Relaxed structures from a DFT study of these cases:
- In in place of one Ta atom in the top plane of the Ta(110) surface
- In in place of one Ta atom 2.2 Å below the Ta(110) surface
- In in place of one Ta atom 4.6 Å below the Ta(110) surface

They can include metastable forms, forms that only their symmetry keeps from distorting, and reference structures, such as a clean host or a free molecule. Many lattices were held, and may come from another functional. Learned potentials proposed many of the starting structures, and made any amorphous part.

A slab (1 In and 47 Ta atoms), relaxed in rev-vdW-DF2 with the first 16 atoms held:
48
Lattice="8.0841 0 0 -2.6947 7.6218 0 0 0 25.2" pbc="T T F"
Ta 4.042 0 5.5
Ta 6.737 0.953 5.5
Ta 1.347 1.906 5.5
Ta 4.042 2.858 5.5
Ta -1.347 3.811 5.5
Ta 1.347 4.764 5.5
Ta 4.042 5.716 5.5
Ta -1.347 6.669 5.5
Ta 0 0 7.834
Ta 2.695 0.953 7.834
Ta 5.389 1.906 7.834
Ta 0 2.858 7.834
Ta 2.695 3.811 7.834
Ta 5.389 4.764 7.834
Ta 0 5.716 7.834
Ta 2.695 6.669 7.834
Ta 4.04 0.002 10.151
Ta 6.734 0.949 10.152
Ta 1.344 1.908 10.152
Ta 4.042 2.859 10.158
Ta -1.344 3.809 10.152
Ta 1.351 4.768 10.152
Ta 4.045 5.715 10.151
Ta -1.347 6.67 10.158
Ta -0.002 0.012 12.506
Ta 2.698 0.952 12.483
Ta 5.401 1.909 12.507
Ta 0.001 2.86 12.524
Ta 2.684 3.81 12.506
Ta 5.387 4.767 12.482
Ta 0.002 5.707 12.506
Ta 2.695 6.67 12.483
Ta 4.034 0.008 14.84
Ta 1.356 1.902 14.806
Ta 4.042 2.86 14.806
Ta 6.729 3.819 14.805
Ta 4.051 5.712 14.84
Ta -1.347 6.671 14.806
Ta 6.725 0.938 14.862
Ta 1.36 4.783 14.862
Ta 2.639 0.994 17.077
Ta 5.271 1.86 17.06
Ta 2.813 3.86 17.059
Ta 5.446 4.726 17.077
Ta 0.006 5.846 17.06
Ta 2.695 6.671 17.124
Ta 5.385 7.496 17.06
In -0.002 2.861 17.42

A slab (1 In and 47 Ta atoms), relaxed in rev-vdW-DF2 with the first 16 atoms held:
48
Lattice="8.0841 0 0 -2.6947 7.6218 0 0 0 25.2" pbc="T T F"
Ta 4.042 0 5.5
Ta 6.737 0.953 5.5
Ta 1.347 1.906 5.5
Ta 4.042 2.858 5.5
Ta -1.347 3.811 5.5
Ta 1.347 4.764 5.5
Ta 4.042 5.716 5.5
Ta -1.347 6.669 5.5
Ta 0 0 7.834
Ta 2.695 0.953 7.834
Ta 5.389 1.906 7.834
Ta 0 2.858 7.834
Ta 2.695 3.811 7.834
Ta 5.389 4.764 7.834
Ta 0 5.716 7.834
Ta 2.695 6.669 7.834
Ta 1.346 1.904 10.147
Ta 6.715 3.825 10.139
Ta 4.041 5.715 10.144
Ta 1.368 7.606 10.139
Ta 6.743 0.957 10.165
Ta 4.034 2.851 10.165
Ta 1.344 4.754 10.166
Ta -1.345 6.676 10.165
Ta 2.727 0.926 12.418
Ta -0.036 2.88 12.418
Ta 5.387 1.903 12.507
Ta 2.692 3.808 12.504
Ta 5.384 4.764 12.518
Ta -0.002 5.714 12.507
Ta 2.697 6.664 12.518
Ta 5.388 7.62 12.504
Ta 4.018 0.012 14.839
In 1.344 1.901 14.805
Ta -1.329 3.793 14.839
Ta 6.684 0.938 14.865
Ta 4.089 2.867 14.865
Ta 1.34 4.811 14.866
Ta 4.04 5.713 14.86
Ta -1.344 6.615 14.865
Ta 0.001 0.002 17.105
Ta 5.387 1.903 17.121
Ta 2.689 3.803 17.105
Ta 5.385 4.762 17.074
Ta -0.002 5.713 17.121
Ta 2.694 6.665 17.075
Ta 2.749 0.91 17.165
Ta -0.058 2.895 17.165

A slab (1 In and 47 Ta atoms), relaxed in rev-vdW-DF2 with the first 16 atoms held:
48
Lattice="8.0841 0 0 -2.6947 7.6218 0 0 0 25.2" pbc="T T F"
Ta 4.042 0 5.5
Ta 6.737 0.953 5.5
Ta 1.347 1.906 5.5
Ta 4.042 2.858 5.5
Ta -1.347 3.811 5.5
Ta 1.347 4.764 5.5
Ta 4.042 5.716 5.5
Ta -1.347 6.669 5.5
Ta 0 0 7.834
Ta 2.695 0.953 7.834
Ta 5.389 1.906 7.834
Ta 0 2.858 7.834
Ta 2.695 3.811 7.834
Ta 5.389 4.764 7.834
Ta 0 5.716 7.834
Ta 2.695 6.669 7.834
Ta 6.765 0.933 10.093
Ta 4.014 2.878 10.093
Ta 1.347 1.906 10.156
Ta -1.343 3.817 10.157
Ta 1.348 4.763 10.176
Ta 4.042 5.716 10.156
Ta -1.348 6.669 10.176
Ta 1.343 7.616 10.157
Ta 8.059 0.017 12.512
Ta 2.61 0.931 12.512
In 5.389 1.905 12.528
Ta 0.084 2.879 12.512
Ta 2.719 3.793 12.512
Ta 5.381 4.85 12.512
Ta 0 5.716 12.514
Ta 2.702 6.582 12.512
Ta 4.043 0.001 14.845
Ta 6.736 3.809 14.845
Ta 1.346 4.764 14.844
Ta -1.347 6.668 14.844
Ta 1.347 1.905 14.859
Ta 4.042 5.716 14.859
Ta 6.766 0.932 14.95
Ta 4.013 2.879 14.95
Ta 2.708 0.952 17.091
Ta 5.39 1.906 17.115
Ta -0.013 2.86 17.091
Ta 2.647 3.845 17.134
Ta 5.395 4.752 17.091
Ta 0 5.717 17.127
Ta 2.689 6.681 17.09
Ta -2.647 7.588 17.134
